Relaxed crystal structures

LiMnPO4 (Cc), relaxed in r2SCAN+U:
{"group": "Cc", "cell": {"a": 8.593, "b": 5.06, "c": 8.477, "beta": 107.34}, "sites": [["Li", "4a", 0, 0.1802, 0], ["Mn", "4a", 0.2417, 0.3138, 0.7438], ["P", "4a", 0.3705, 0.1906, 0.1221], ["O", "4a", 0.0207, 0.1847, 0.5869], ["O", "4a", 0.2176, 0.2516, 0.9761], ["O", "4a", 0.3435, 0.3119, 0.2789], ["O", "4a", 0.4007, 0.109, 0.647]]}

Mn2VO3(PO4) (Cm), relaxed in r2SCAN+U:
{"group": "Cm", "cell": {"a": 6.581, "b": 8.641, "c": 4.781, "beta": 102.82}, "sites": [["Mn", "4b", 0, 0.1919, 0], ["V", "2a", 0.2712, 0, 0.5934], ["P", "2a", 0.7306, 0, 0.4071], ["O", "2a", 0.1245, 0, 0.2522], ["O", "2a", 0.5298, 0, 0.5276], ["O", "2a", 0.9106, 0, 0.6767], ["O", "4b", 0.2325, 0.3537, 0.2259], ["O", "4b", 0.2649, 0.1647, 0.7868]]}

Mn3GeO6 (R3), relaxed in r2SCAN+U:
{"group": "R3", "cell": {"a": 5.023, "c": 14.259}, "sites": [["Mn", "3a", 0, 0, 0], ["Mn", "3a", 0, 0, 0.2052], ["Mn", "3a", 0, 0, 0.4805], ["Ge", "3a", 0, 0, 0.6836], ["O", "9b", 0.0159, 0.6316, 0.2657], ["O", "9b", 0.0429, 0.3437, 0.7487]]}

Mn3GeO6 (R3), relaxed in HSE06:
{"group": "R3", "cell": {"a": 4.997, "c": 14.295}, "sites": [["Mn", "3a", 0, 0, 0], ["Mn", "3a", 0, 0, 0.2058], ["Mn", "3a", 0, 0, 0.4777], ["Ge", "3a", 0, 0, 0.6823], ["O", "9b", 0.0127, 0.6296, 0.2661], ["O", "9b", 0.0465, 0.3457, 0.7475]]}

CaMn2SnO6 (R3), relaxed in r2SCAN+U:
{"group": "R3", "cell": {"a": 5.276, "c": 14.73}, "sites": [["Mn", "3a", 0, 0, 0], ["Mn", "3a", 0, 0, 0.2059], ["Ca", "3a", 0, 0, 0.4774], ["Sn", "3a", 0, 0, 0.6844], ["O", "9b", -0.0034, 0.6327, 0.2656], ["O", "9b", 0.0712, 0.3695, 0.7496]]}
